Relaxed surfaces of W2GeSi3O14 (P2)

Miller indices refer to the conventional cell with roughly a = 8.7 Å, b = 8.2 Å, c = 8.7 Å, beta = 90.2°. A slab's termination, or an adsorbate's site, needn't be the most stable one. Unless it was free, the lattice is the bulk crystal's, which may come from another functional.

A (010) slab (4 Ge, 56 O, 12 Si and 8 W atoms), relaxed in r2SCAN with the first 34 atoms held:
80
Lattice="8.6208 0 0 0.0564 8.6543 0 0 0 31.2915" pbc="T T F"
Ge 7.571 1.119 13.13
Si 3.269 3.222 13.117
Si 5.408 5.433 13.117
Ge 1.106 7.536 13.13
W 0.028 4.327 13.323
O 5.984 0.691 13.598
O 1.758 3.563 13.573
O 4.339 4.327 13.647
O 6.919 5.091 13.573
O 2.693 7.963 13.598
O 3.631 1.75 13.676
O 5.047 6.905 13.676
O 7.87 2.678 13.768
O 0.807 5.976 13.768
O 0 0 13.916
W 4.31 0 13.961
O 0.028 4.327 15.607
O 4.31 0 15.685
W 0.028 4.327 17.318
O 0 0 17.482
O 7.958 2.576 17.534
O 0.719 6.078 17.534
O 3.622 1.754 17.625
O 1.768 3.651 17.646
O 4.339 4.327 17.605
O 6.909 5.003 17.646
O 5.056 6.901 17.625
O 6.07 0.702 17.678
O 2.607 7.953 17.678
W 4.31 0 17.928
Si 7.584 1.099 18.067
Si 3.257 3.242 18.142
Si 5.42 5.412 18.142
Si 1.093 7.556 18.067
O 0.028 4.327 7.345
W 0.028 4.327 9.023
O 0 0 9.241
O 7.917 2.575 9.277
O 0.76 6.08 9.277
O 6.051 0.657 9.429
O 3.666 1.733 9.383
O 1.771 3.609 9.381
O 4.339 4.327 9.371
O 6.906 5.045 9.381
O 5.011 6.921 9.383
O 2.626 7.997 9.429
W 4.31 0 9.811
Si 7.577 1.101 9.816
Si 1.101 7.554 9.816
Si 3.253 3.237 9.895
Si 5.424 5.417 9.895
O 7.7 1.119 11.422
O 0.977 7.535 11.422
O 4.31 0 11.515
O 3.309 3.188 11.503
O 5.368 5.466 11.503
O 0.028 4.327 11.6
O 4.31 0 19.644
O 7.751 1.179 19.677
O 3.311 3.212 19.745
O 0.028 4.327 19.7
O 5.366 5.442 19.745
O 0.926 7.475 19.677
Ge 7.567 1.137 21.386
Si 3.275 3.215 21.353
W 0.028 4.327 21.418
Si 5.402 5.439 21.353
Ge 1.111 7.517 21.386
O 1.759 3.645 21.757
O 6.918 5.009 21.757
O 5.968 0.789 21.853
O 3.552 1.74 21.926
O 4.339 4.327 21.885
O 5.125 6.914 21.926
O 2.709 7.865 21.853
O 7.983 2.695 22.04
O 0.694 5.959 22.04
O 0 0 22.145
W 4.31 0 22.238
O 4.31 0 23.92

A (111) slab (6 Ge, 84 O, 18 Si and 12 W atoms), relaxed in r2SCAN with the first 48 atoms held:
120
Lattice="11.923 0 0 -5.6491 10.5275 0 0 0 29.3226" pbc="T T F"
O 6.402 6.073 12.025
Ge -3.185 9.005 11.965
O 3.952 2.075 12.122
O 0.355 10.502 12.161
O -0.137 4.54 12.341
O 9.02 5.31 12.266
O 2.255 8.496 12.345
Si 9.467 1.512 12.452
O -2.362 10.173 12.901
O -3.842 7.868 13.062
O 10.621 0.776 13.318
W 7.825 6.023 13.294
O 1.75 6.09 13.392
O 8.479 2.272 13.47
W 4.247 1.022 13.673
Si 0.597 4.994 13.714
Si 2.161 7.628 13.707
O 5.708 2.099 14.015
O 6.955 4.544 14.055
Ge 7.179 2.882 14.394
O 1.218 3.701 14.462
O 3.58 7.674 14.491
O 1.02 8.295 14.619
O 3.056 1.731 14.698
O -0.478 5.649 14.71
O 6.247 6.963 14.651
Si 10.967 0.521 14.881
O -3.02 6.178 14.86
O -0.714 10.261 14.886
O 5.416 9.468 15.192
O 0.407 1.283 15.283
Si -1.612 6.304 15.641
Si -0.066 8.963 15.597
W 5.065 7.668 15.669
O 9.743 1.079 15.765
O -1.205 7.852 15.935
W 1.507 2.655 16.031
O 7.395 2.699 16.095
O 4.417 6.045 16.402
O 2.952 3.821 16.482
Ge 8.697 1.868 16.86
O 0.712 9.464 16.921
O -1.738 5.466 17.018
O 0.315 3.365 17.057
O 2.214 1.359 17.241
O 6.097 7.931 17.237
O 3.33 8.701 17.161
Si 3.778 4.903 17.347
O 8.131 4.922 7.41
O 3.589 7.488 7.509
O 1.742 2.742 7.616
O -3.391 9.827 7.788
O 4.892 0.681 7.951
O 7.172 2.532 8.36
O 5.923 8.905 8.427
Si 7.771 4.085 8.635
Si -2.015 10.355 8.566
Si 6.034 1.501 8.863
W 4.371 8.026 8.911
Ge -4.644 9.842 9.033
O 0.262 0.899 9.237
W 1.438 2.365 9.225
O -1.485 8.921 9.152
O 6.796 0.283 9.621
O 2.811 0.897 9.56
O 0.01 3.551 9.735
O 9.205 4.082 9.669
O 6.742 4.713 9.766
O 3.238 8.999 9.824
O 5.122 2.383 9.85
O 4.891 6.592 9.917
O -1 6.146 10.138
O 2.635 3.355 10.237
Si -0.903 7.818 10.228
O 0.63 8.275 10.418
Si 5.721 5.435 10.731
O -4.336 9.23 10.667
W -1.3 4.346 10.774
Si 4.1 3.032 10.872
W 1.566 9.79 11.145
O 4.616 4.46 11.355
O -1.788 8.063 11.536
O 8.649 0.455 11.571
O 10.157 2.69 11.574
O 9.509 3.127 17.687
O -4.009 9.592 17.915
O 8.086 0.725 17.98
O 2.664 5.717 18.164
W 2.13 9.395 18.205
O 4.717 4.15 18.45
Si 6.944 8.459 18.47
Si 1.955 0.492 18.556
W -1.324 4.326 18.574
O 1.15 7.924 18.879
O -3.93 7.338 19.03
O 0.118 5.375 19.191
Ge 1.584 6.32 19.339
O 3.34 0.275 19.409
O 0.823 1.104 19.468
O -2.622 5.096 19.602
O 5.967 9.084 19.555
O 0.608 10.384 19.566
O -0.894 2.955 19.692
O 3.294 9.4 19.703
O 5.762 6.461 19.775
Si 5.227 3.946 19.989
O 6.849 4.131 19.995
W 7.585 5.864 20.098
W 4.875 0.571 20.358
O 5.01 2.401 20.443
Si 4.717 9.47 20.499
Si -0.158 1.704 20.662
O 2.561 6.549 20.764
O 10.653 0.467 20.934
Ge 4.323 6.57 20.873
O 4.505 4.821 21.172
O 4.616 8.176 21.559
O 7.798 6.272 21.717
O 0.498 2.363 21.873
O -0.894 10.437 21.911

A (101) slab (4 Ge, 56 O, 12 Si and 8 W atoms), relaxed in r2SCAN with the first 33 atoms held:
80
Lattice="8.2365 0 0 0 12.2553 0 0 0 26.1572" pbc="T T F"
O 4.149 10.712 11.109
Si 5.755 10.694 11.138
Si 2.544 1.508 11.17
O 4.149 1.496 11.223
Si 5.755 1.514 11.193
O 1.884 6.104 11.166
O 6.555 6.104 11.166
Si 2.544 10.7 11.162
O 2.008 12.232 11.166
O 6.286 12.232 11.166
O 6.212 9.865 12.447
O 2.027 2.301 12.482
O 6.315 2.298 12.491
O 2.049 9.934 12.502
O 4.07 6.293 12.593
Si 2.469 6.146 12.676
Ge 5.768 6.151 12.699
O 6.237 4.725 13.517
O 2.08 4.793 13.464
O 1.936 7.454 13.458
O 6.406 7.463 13.592
O 0.087 3.052 14.21
W 2.33 3.052 14.21
O 4.056 3.052 14.21
W 6.6 3.052 14.21
O 0.009 9.18 14.21
W 1.721 9.18 14.21
O 4.232 9.18 14.21
W 5.962 9.18 14.21
O 6.406 10.896 14.828
O 6.237 1.379 14.903
O 2.08 1.311 14.955
O 1.936 10.905 14.962
O 2.406 9.668 6.75
O 5.878 2.332 6.763
O 2.257 2.58 6.786
O 6.12 9.848 6.808
O 8.148 2.971 8.111
O 0.178 9.127 8.125
W 1.638 3.087 8.283
W 5.828 3.056 8.298
W 2.48 9.078 8.34
W 6.677 9.151 8.25
O 6.385 4.832 8.507
O 6.278 7.369 8.51
O 4.126 3.225 8.651
O 2.038 7.3 8.715
O 4.192 9.034 8.679
O 1.891 4.842 8.803
Si 2.499 6.07 9.648
Ge 5.809 6.082 9.56
O 1.95 2.073 9.797
O 6.344 2.102 9.821
O 4.1 6.002 9.777
O 1.918 10.106 9.808
O 6.435 10.097 9.818
Si 2.523 12.222 15.718
Ge 5.836 12.227 15.827
O 1.996 3.837 15.871
O 6.258 3.798 15.879
O 2.015 8.306 15.87
O 6.156 8.385 15.943
O 4.105 12.048 15.87
O 4.087 7.432 17.18
O 2.037 0.482 17.28
O 4.127 4.38 17.313
Si 5.749 4.427 17.276
Si 2.533 4.456 17.251
O 6.227 5.969 17.319
Si 5.705 7.544 17.291
Si 2.477 7.55 17.278
O 6.459 0.4 17.398
O 1.977 5.947 17.415
Si 2.727 1.705 18.033
O 2.059 3.141 18.238
O 6.289 3.364 18.385
O 1.935 8.409 18.491
O 4.154 1.491 18.596
O 6.2 8.334 18.578
Ge 6.035 1.59 18.728

A (111) slab (6 Ge, 84 O, 18 Si and 12 W atoms), relaxed in r2SCAN with the first 49 atoms held:
120
Lattice="11.923 0 0 -5.6491 10.5275 0 0 0 29.3876" pbc="T T F"
O 8.641 0.43 11.691
O 6.402 6.073 12.129
Ge -3.185 9.005 12.069
O 3.952 2.075 12.226
O 0.355 10.502 12.266
O -0.137 4.54 12.446
O 9.02 5.31 12.37
O 2.255 8.496 12.45
Si 9.467 1.512 12.556
O -2.362 10.173 13.005
O -3.842 7.868 13.166
O 10.621 0.776 13.423
W 7.825 6.023 13.399
O 1.75 6.09 13.496
O 8.479 2.272 13.575
W 4.247 1.022 13.778
Si 0.597 4.994 13.819
Si 2.161 7.628 13.812
O 5.708 2.099 14.119
O 6.955 4.544 14.16
Ge 7.179 2.882 14.498
O 1.218 3.701 14.566
O 3.58 7.674 14.595
O 1.02 8.295 14.723
O 3.056 1.731 14.802
O -0.478 5.649 14.815
O 6.247 6.963 14.756
Si 10.967 0.521 14.985
O -3.02 6.178 14.964
O -0.714 10.261 14.991
O 5.416 9.468 15.296
O 0.407 1.283 15.387
Si -1.612 6.304 15.746
Si -0.066 8.963 15.701
W 5.065 7.668 15.773
O 9.743 1.079 15.87
O -1.205 7.852 16.039
W 1.507 2.655 16.136
O 7.395 2.699 16.199
O 4.417 6.045 16.506
O 2.952 3.821 16.587
Ge 8.697 1.868 16.965
O 0.712 9.464 17.025
O -1.738 5.466 17.122
O 0.315 3.365 17.161
O 2.214 1.359 17.345
O 6.097 7.931 17.341
O 3.33 8.701 17.266
Si 3.778 4.903 17.452
O 3.801 8.492 7.189
O 8.091 4.807 7.52
O 1.794 2.647 7.757
O -3.486 9.799 7.972
O 4.811 0.647 8.063
O 7.099 2.524 8.481
O 2.846 6.586 8.59
O 5.829 8.69 8.649
Si -2.086 10.299 8.685
Si 7.736 4.015 8.84
W 3.94 7.933 8.857
Si 5.922 1.501 8.978
Ge -4.83 9.695 9.14
O -1.524 8.87 9.252
O 0.242 0.849 9.359
W 1.481 2.242 9.358
O 2.834 0.903 9.695
O 6.694 0.324 9.762
O -0.013 3.521 9.847
O 9.189 4.04 9.756
O 5.01 2.454 9.899
O 6.728 4.749 9.876
O 3.053 9.074 9.898
O 4.984 6.759 10.029
O -1.014 6.113 10.238
Si -0.925 7.795 10.34
O 2.514 3.331 10.474
O 0.593 8.259 10.543
Si 5.673 5.546 10.791
O -4.324 9.316 10.814
W -1.267 4.316 10.855
Si 4.039 3.088 10.99
W 1.563 9.774 11.222
O 4.578 4.526 11.41
O 10.155 2.687 11.682
O -1.806 8.031 11.652
O 9.612 3.019 17.862
O 7.945 0.757 18.029
O -3.877 9.458 18.244
O 4.974 4.217 18.32
W 2.188 9.399 18.355
W -1.155 4.305 18.509
O 2.777 5.569 18.492
Si 2.216 0.427 18.637
Si 6.814 8.508 18.643
O 0.072 5.576 18.939
O 3.741 0.33 19.197
O 1.562 7.84 19.214
O 7.545 7.165 19.343
Ge 1.63 6.155 19.63
O 1.282 1.082 19.734
O -0.464 3.088 19.674
O -2.556 4.923 19.717
O 5.894 9.165 19.729
O 3.428 9.783 19.723
O 5.913 2.359 19.887
Si 5.099 3.789 19.876
O 0.768 10.082 19.942
W 5.175 0.711 20.282
W 7.87 5.736 20.38
O 6.323 4.783 20.493
Si 0.234 1.909 20.646
O 3.757 3.65 20.678
Si 4.751 9.855 20.717
O 10.937 0.887 20.941
O 1.716 5.552 21.208
O 1.031 2.738 21.738
O 4.76 0.583 21.921
O 8.239 6.275 21.929
O 4.53 9.063 22.045
Ge 2.4 4.021 22.118

A (10-1) slab (4 Ge, 56 O, 12 Si and 8 W atoms), relaxed in r2SCAN with the first 33 atoms held:
80
Lattice="8.2365 0 0 0 12.1757 0 0 0 26.2304" pbc="T T F"
O 4.07 7.492 11.012
Ge 5.768 4.53 11.236
Si 2.469 4.554 11.231
O 1.884 6.064 11.195
O 6.555 6.064 11.195
Si 2.469 7.574 11.159
Ge 5.768 7.598 11.154
O 2.008 12.152 11.195
O 6.286 12.152 11.195
O 4.07 4.636 11.378
O 6.406 3.632 12.545
O 1.936 3.767 12.536
O 2.08 8.357 12.515
O 6.237 8.41 12.583
Si 2.544 12.142 12.727
O 4.149 12.089 12.715
Si 5.755 12.118 12.733
O 2.049 1.303 13.498
O 2.027 10.827 13.515
O 6.315 10.818 13.511
O 6.212 1.248 13.567
O 0.009 3.008 14.259
W 1.721 3.008 14.259
O 4.232 3.008 14.259
W 5.962 3.008 14.259
O 0.087 9.096 14.259
W 2.33 9.096 14.259
O 4.056 9.096 14.259
W 6.6 9.096 14.259
O 2.049 4.713 15.02
O 6.212 4.768 14.951
O 2.027 7.365 15.003
O 6.315 7.374 15.006
O 6.075 3.364 6.714
O 5.827 8.693 6.675
O 2.393 3.529 6.757
O 2.264 8.561 6.85
O 8.128 9.212 8.024
O 0.165 3.025 8.142
W 2.454 2.93 8.343
W 6.663 2.948 8.251
W 1.608 9.17 8.292
W 5.809 9.217 8.29
O 1.953 1.173 8.746
O 4.16 2.808 8.671
O 4.123 9.248 8.732
O 6.273 10.973 8.733
O 2.001 10.898 8.811
O 6.379 1.241 8.871
O 4.143 0.027 9.697
O 6.275 4.068 9.656
O 6.468 8.126 9.664
Si 2.541 12.15 9.653
Si 5.744 12.173 9.66
O 1.958 3.946 9.847
O 1.772 8.173 9.842
Si 2.543 6.06 15.738
Si 5.752 6.084 15.733
O 2.125 2.263 15.93
O 4.146 6.078 15.902
O 6.306 9.866 15.887
O 2.112 9.953 15.901
O 6.281 2.332 15.999
O 4.161 11.162 16.958
Si 2.54 1.572 17.328
O 2.034 5.601 17.321
O 6.251 5.598 17.304
Ge 5.818 1.472 17.448
Si 2.617 10.679 17.351
O 1.958 0.122 17.476
Ge 5.679 10.446 17.512
O 4.113 1.838 17.603
O 6.515 12.155 17.793
Si 2.631 4.328 18.025
Si 5.667 4.352 18.067
O 1.968 2.931 18.308
O 6.34 3.004 18.481
O 4.136 4.543 18.521
O 2.341 9.783 18.557
O 5.995 9.329 18.668

A (11-1) slab (6 Ge, 84 O, 18 Si and 12 W atoms), relaxed in r2SCAN with the first 50 atoms held:
120
Lattice="11.923 0 0 5.7306 10.4833 0 0 0 29.4609" pbc="T T F"
O 10.705 0.792 11.644
O 5.867 8.995 11.671
Si 12.03 7.095 12.048
O 2.402 4.144 12.216
O 4.968 0.111 12.286
O 11.608 3.336 12.258
O 6.548 6.536 12.375
O 8.633 8.649 12.363
O 8.971 2.636 12.478
Si 17.056 10.115 12.585
O 12.678 5.967 13.007
O 11.252 8.152 12.989
O 6.992 4.13 13.42
W 9.829 9.355 13.396
O 15.904 9.422 13.494
O 0.478 0.328 13.553
Si 6.646 5.68 13.741
Si 8.146 3.057 13.798
W 13.366 4.374 13.777
O 3.02 0.279 14.1
O 1.738 2.548 14.206
Si 1.612 0.963 14.497
O 7.506 1.766 14.527
O 5.282 5.784 14.596
O 7.87 6.307 14.578
O 14.557 5.077 14.806
O 11.406 10.287 14.759
O 9.134 3.737 14.872
O 11.905 4.308 14.905
O 9.573 8.478 15.036
Si 15.492 9.167 15.043
O 15.399 7.585 15.367
O 14.074 9.882 15.366
Ge 8.916 7.048 15.706
W 6.858 0.502 15.781
Ge 10.434 4.382 15.771
O 1.205 0.684 16.047
O 16.634 9.78 15.991
W 4.183 5.992 16.144
O 10.218 6.036 16.208
O 5.826 1.872 16.587
O 4.472 4.152 16.561
Si 5.796 10.455 16.964
O 8.092 7.504 17.132
O 10.658 3.472 17.203
O 5.375 6.696 17.175
O 8.593 1.526 17.279
O 12.238 9.897 17.291
O 14.661 5.997 17.395
Si 5.093 2.992 17.502
O 3.879 6.358 6.539
O 11.602 10.201 6.539
O 13.086 5.808 6.983
O 10.166 7.981 7.27
W 14.771 5.924 7.789
O 12.244 3.609 7.874
W 10.847 9.445 7.863
O 9.095 10.287 7.984
O 3.385 4.126 8.196
Si 12.03 5.191 8.177
O 1.055 0.92 8.451
O 10.523 5.58 8.59
O 12.296 8.405 8.735
Si 12.456 2.364 8.91
O 14.738 7.461 8.852
Si 7.921 10.367 9.058
O 12.969 5.817 9.394
O 5.481 0.129 9.529
O 3.623 4.788 9.498
O 7.325 8.922 9.498
O 10.984 2.231 9.578
Si 13.242 7.493 9.573
O 5.657 6.863 9.865
O 13.457 2.947 10.032
Si 9.814 5.772 10.089
O 8.417 6.568 10.233
O 2.765 0.506 10.463
O 9.636 4.231 10.596
Ge 4.482 0.782 10.734
Ge 2.995 3.492 10.724
W 6.848 7.607 10.795
O 4.434 2.566 10.913
O 10.917 6.477 11.043
O 13.227 7.748 11.161
W 10.389 2.64 11.307
O 11.223 1.033 17.902
O 6.479 9.361 17.874
W 9.809 2.202 18.315
O 4.022 2.262 18.497
O 6.202 3.645 18.476
O 13.39 7.951 18.576
W 7.013 7.768 18.71
Si 12.384 9.185 18.723
Si 14.115 6.541 18.821
O 8.788 3.717 18.918
O 7.306 5.927 19.222
Si 7.378 4.351 19.322
O 12.979 5.406 19.254
O 10.986 8.665 19.376
O 12.958 10.383 19.645
O 11.48 3.028 19.716
O 8.249 8.479 19.678
O 5.557 7.903 19.785
O 9.502 1.326 19.937
Si 3.669 1.943 20.043
O 15.163 6.604 20.009
O 3.227 0.437 20.345
W 12.81 3.946 20.349
O 2.473 2.961 20.481
Ge 8.527 0.139 20.782
W 9.934 9.303 20.829
O 7.111 3.801 20.879
O 5.012 2.262 20.971
Si 6.561 2.358 21.217
Ge 4.258 7.617 21.192
O 15.095 9.275 21.356
O 11.144 10.112 21.735
O 7.575 1.33 21.828
O 12.384 4.461 21.908
O 9.383 8.153 21.962

A (21-2) slab (8 Ge, 112 O, 24 Si and 16 W atoms), relaxed in r2SCAN with the first 62 atoms held:
160
Lattice="12.1757 0 0 6.0639 17.5758 0 0 0 26.3389" pbc="T T F"
O 12.152 15.748 11.029
O 9.879 2.282 11.127
W 3.032 7.254 11.138
O 6.064 16 11.123
O 2.293 2.41 11.197
Si 6.078 2.919 11.161
Si 12.162 11.707 11.16
O 6.025 4.419 11.731
O 7.36 6.649 11.652
O 4.754 6.727 11.74
O 9.12 8.796 11.712
O 15.208 8.87 11.739
O 13.477 10.947 11.719
O 10.824 10.973 11.71
O 12.215 13.215 11.708
Si 6.054 5.93 12.274
W 9.12 10.401 12.309
Si 12.185 14.714 12.285
O 15.894 15.218 12.313
O 8.495 15.39 12.336
O 12.176 1.766 12.366
O 6.088 1.882 12.409
Si 10.665 2.327 12.536
W 15.208 10.972 12.521
Si 1.51 2.302 12.604
O 2.346 6.33 12.583
O 9.744 6.475 12.677
O 10.748 3.879 12.956
O 4.763 10.429 13.113
O 7.415 10.443 13.137
O 15.208 12.589 13.123
O 9.12 12.754 13.184
O 10.88 14.851 13.226
O 13.486 14.967 13.21
O 1.428 3.751 13.3
O 2.297 1.347 13.641
O 9.883 1.49 13.671
Ge 10.642 5.421 13.682
Ge 13.709 5.392 13.758
W 9.12 14.376 13.788
O 6.088 5.892 13.901
Si 6.098 1.851 14.032
O 12.176 6.144 13.994
O 9.879 10.002 13.999
Si 6.078 10.639 14.032
W 15.208 14.974 14.01
O 14.469 10.13 14.069
O 7.36 14.368 14.524
O 4.761 1.117 14.581
O 7.413 1.091 14.59
O 6.151 3.359 14.58
O 6.025 12.139 14.603
O 16.929 14.446 14.611
O 9.12 16.516 14.584
O 15.208 16.59 14.611
Si 6.054 13.65 15.146
W 3.056 0.545 15.18
Si 6.121 4.858 15.157
O 9.83 5.362 15.184
O 2.431 5.534 15.208
O 12.176 9.486 15.238
O 6.088 9.601 15.281
O 9.043 17.014 6.831
O 11.187 12.52 7.014
O 15.551 16.658 6.995
O 3.656 3.769 8.057
O 8.367 3.767 8.051
O 12.121 5.894 8.536
O 6.191 8.957 8.521
O 4.206 11.049 8.455
Si 10.914 12.739 8.503
W 14.907 17.029 8.508
W 9.266 17.335 8.481
O 5.918 5.927 8.644
O 12.156 8.68 8.562
O 8.961 1.232 8.734
O 13.313 16.139 8.681
O 2.79 1.409 8.775
Si 12.145 4.359 8.82
Ge 4.549 9.396 8.828
O 10.83 3.52 8.862
Ge 6.772 7.289 8.851
O 9.248 12.606 8.922
O 11.199 14.359 8.999
O 11.001 17.018 9.032
O 1.254 3.58 9.102
Si 12.2 7.38 9.347
O 6.434 11.847 9.299
O 8.401 7.53 9.373
O 3.691 8.059 9.359
Si 11.887 15.7 9.435
W 9.019 3.12 9.48
O 8.241 16.165 9.476
O 11.866 11.883 9.586
W 3.17 3.503 9.665
Si 4.863 12.05 9.668
Si 7.942 12.349 9.788
O 16.705 13.651 9.846
O 15.941 16.267 9.77
O 4.8 2.688 10.236
O 7.425 2.749 10.317
O 3.212 5.152 10.326
O 13.537 7.17 10.331
O 9.114 4.964 10.391
O 10.858 7.068 10.353
O 7.434 13.673 10.564
Ge 16.775 15.117 10.819
W 9.164 6.681 10.933
O 8.322 11.208 10.86
O 4.079 11.331 10.899
Ge 7.643 15.333 10.875
W 9.182 1.056 15.327
Si 10.626 9.971 15.409
Si 13.528 10.387 15.365
O 14.423 14.119 15.437
O 9.881 14.009 15.46
O 13.174 11.919 15.633
O 1.384 0.525 16.026
O 10.882 0.801 15.968
O 3.243 2.575 16.033
O 8.995 2.722 15.977
O 4.817 4.982 16.092
O 7.421 5.102 16.061
O 9.887 8.729 16.241
O 10.426 11.28 16.288
O 13.228 3.943 16.498
W 3.1 4.277 16.463
O 14.413 9.886 16.707
O 6.332 13.527 16.718
Si 6.425 9.934 16.825
Ge 10.21 12.95 16.808
Ge 13.484 13.34 16.753
O 8.479 0.001 16.881
O 3.924 0.126 16.901
W 8.996 4.525 16.871
O 7.445 11.136 16.927
Si 12.206 0.344 16.971
Si 12.125 3.247 17.308
O 7.148 8.566 17.437
O 11.817 13.457 17.366
Si 5.266 0.72 17.49
O 10.787 4.037 17.487
Si 13.644 16.462 17.514
O 5.826 2.122 17.587
W 8.923 8.096 17.635
O 4.974 10.159 17.563
O 9.201 6.334 17.725
O 14.741 12.41 17.741
O 13.909 14.949 17.71
O 5.816 16.595 17.668
Si 7.212 12.6 17.793
O 8.834 13.091 17.845
O 12.233 1.785 17.87
W 15.448 10.75 17.947
O 12.214 16.987 17.958
O 3.032 4.555 18.143
O 8.271 3.908 18.273
O 9.532 8.774 19.052
O 6.429 12.298 19.086
O 14.974 10.139 19.44
